Relaxed structures: I41/amd TiO2(101) on Cmc21 K2S3(100)

4 cells of TiO2(101) on 1 of K2S3(100), with [010] along [001]; the film is strained by −3.0% and −3.6% in the plane and +3.5% along its normal. The learned potential PET-MAD placed the film on the substrate, for up to three pairs of terminations. DFT then relaxed up to 6 Å on each side of the interface, with the rest of the substrate held and the rest of the film rigid, and the same atoms of each slab alone.

The strained slab of I41/amd TiO2(101) alone (96 O and 48 Ti atoms), relaxed in r2SCAN+rVV10:
144
Lattice="7.3464 0 0 0 9.8714 0 0 0 33.6" pbc="T T F"
O 2.519 0.121 6.582
O 6.192 0.121 6.582
O 0.682 5.057 6.582
O 4.355 5.057 6.582
O 2.519 2.902 7.076
O 6.192 2.902 7.076
O 0.682 7.838 7.076
O 4.355 7.838 7.076
Ti 0.682 3.432 7.334
Ti 4.355 3.432 7.334
Ti 2.519 8.367 7.334
Ti 6.192 8.367 7.334
Ti 2.519 1.167 8.119
Ti 6.192 1.167 8.119
Ti 0.682 6.103 8.119
Ti 4.355 6.103 8.119
O 0.682 1.57 8.153
O 4.355 1.57 8.153
O 2.519 6.506 8.153
O 6.192 6.506 8.153
O 0.682 4.267 8.927
O 4.356 4.267 8.927
O 2.519 9.203 8.927
O 6.192 9.203 8.927
O 2.519 1.521 10.158
O 6.192 1.521 10.158
O 0.682 6.457 10.158
O 4.356 6.457 10.158
Ti 0.683 4.722 10.852
Ti 4.356 4.722 10.852
Ti 2.519 9.658 10.852
Ti 6.192 9.658 10.852
O 2.519 4.302 10.956
O 6.192 4.302 10.956
O 0.683 9.237 10.956
O 4.356 9.237 10.956
O 0.683 2.893 11.746
O 4.356 2.893 11.746
O 2.519 7.829 11.746
O 6.193 7.828 11.746
Ti 2.52 2.514 11.881
Ti 6.193 2.514 11.881
Ti 0.684 7.45 11.881
Ti 4.357 7.45 11.881
O 2.519 0.717 12.537
O 6.192 0.717 12.537
O 0.683 5.652 12.537
O 4.356 5.652 12.537
O 2.518 2.884 13.777
O 6.192 2.884 13.777
O 0.682 7.82 13.777
O 4.355 7.82 13.777
Ti 2.519 1.087 14.434
Ti 6.192 1.087 14.434
Ti 0.682 6.023 14.434
Ti 4.355 6.023 14.434
O 0.682 0.731 14.627
O 4.356 0.731 14.627
O 2.519 5.667 14.627
O 6.192 5.667 14.627
O 0.683 4.219 15.327
O 4.356 4.219 15.327
O 2.519 9.155 15.327
O 6.192 9.155 15.327
Ti 2.52 3.863 15.521
Ti 6.193 3.863 15.521
Ti 0.684 8.798 15.521
Ti 4.357 8.798 15.521
O 2.519 2.065 16.177
O 6.192 2.065 16.177
O 0.683 7.001 16.177
O 4.356 7.001 16.177
O 2.518 4.233 17.417
O 6.192 4.233 17.417
O 0.682 9.168 17.417
O 4.355 9.168 17.417
Ti 2.519 2.436 18.074
Ti 6.192 2.436 18.074
Ti 0.682 7.372 18.074
Ti 4.355 7.372 18.074
O 0.682 2.079 18.267
O 4.356 2.079 18.267
O 2.519 7.015 18.267
O 6.192 7.015 18.267
O 2.519 0.632 18.967
O 6.192 0.632 18.967
O 0.683 5.568 18.967
O 4.356 5.568 18.967
Ti 0.684 0.275 19.161
Ti 4.357 0.275 19.161
Ti 2.52 5.211 19.161
Ti 6.193 5.211 19.161
O 2.519 3.414 19.817
O 6.192 3.414 19.817
O 0.683 8.349 19.817
O 4.356 8.349 19.817
O 0.682 0.646 21.058
O 4.355 0.646 21.058
O 2.518 5.581 21.058
O 6.192 5.581 21.058
Ti 2.519 3.784 21.714
Ti 6.192 3.784 21.714
Ti 0.682 8.72 21.714
Ti 4.355 8.72 21.714
O 0.682 3.428 21.907
O 4.356 3.428 21.907
O 2.519 8.364 21.907
O 6.192 8.364 21.907
O 2.519 1.981 22.606
O 6.192 1.981 22.606
O 0.682 6.917 22.606
O 4.356 6.917 22.606
Ti 0.684 1.58 22.745
Ti 4.357 1.58 22.745
Ti 2.521 6.516 22.745
Ti 6.194 6.516 22.745
O 2.518 4.785 23.441
O 6.191 4.785 23.441
O 0.681 9.721 23.441
O 4.354 9.721 23.441
O 0.682 2.038 24.665
O 4.355 2.038 24.665
O 2.519 6.973 24.665
O 6.192 6.973 24.665
O 0.681 4.73 25.44
O 4.354 4.73 25.44
O 2.518 9.666 25.44
O 6.191 9.666 25.44
Ti 0.68 0.203 25.477
Ti 4.353 0.203 25.477
Ti 2.516 5.139 25.477
Ti 6.19 5.139 25.477
Ti 0.68 2.884 26.254
Ti 4.353 2.884 26.254
Ti 2.517 7.82 26.254
Ti 6.19 7.82 26.254
O 2.518 3.405 26.532
O 6.191 3.405 26.532
O 0.681 8.341 26.532
O 4.354 8.341 26.532
O 0.681 1.248 27.008
O 4.354 1.248 27.008
O 2.517 6.184 27.008
O 6.191 6.184 27.008
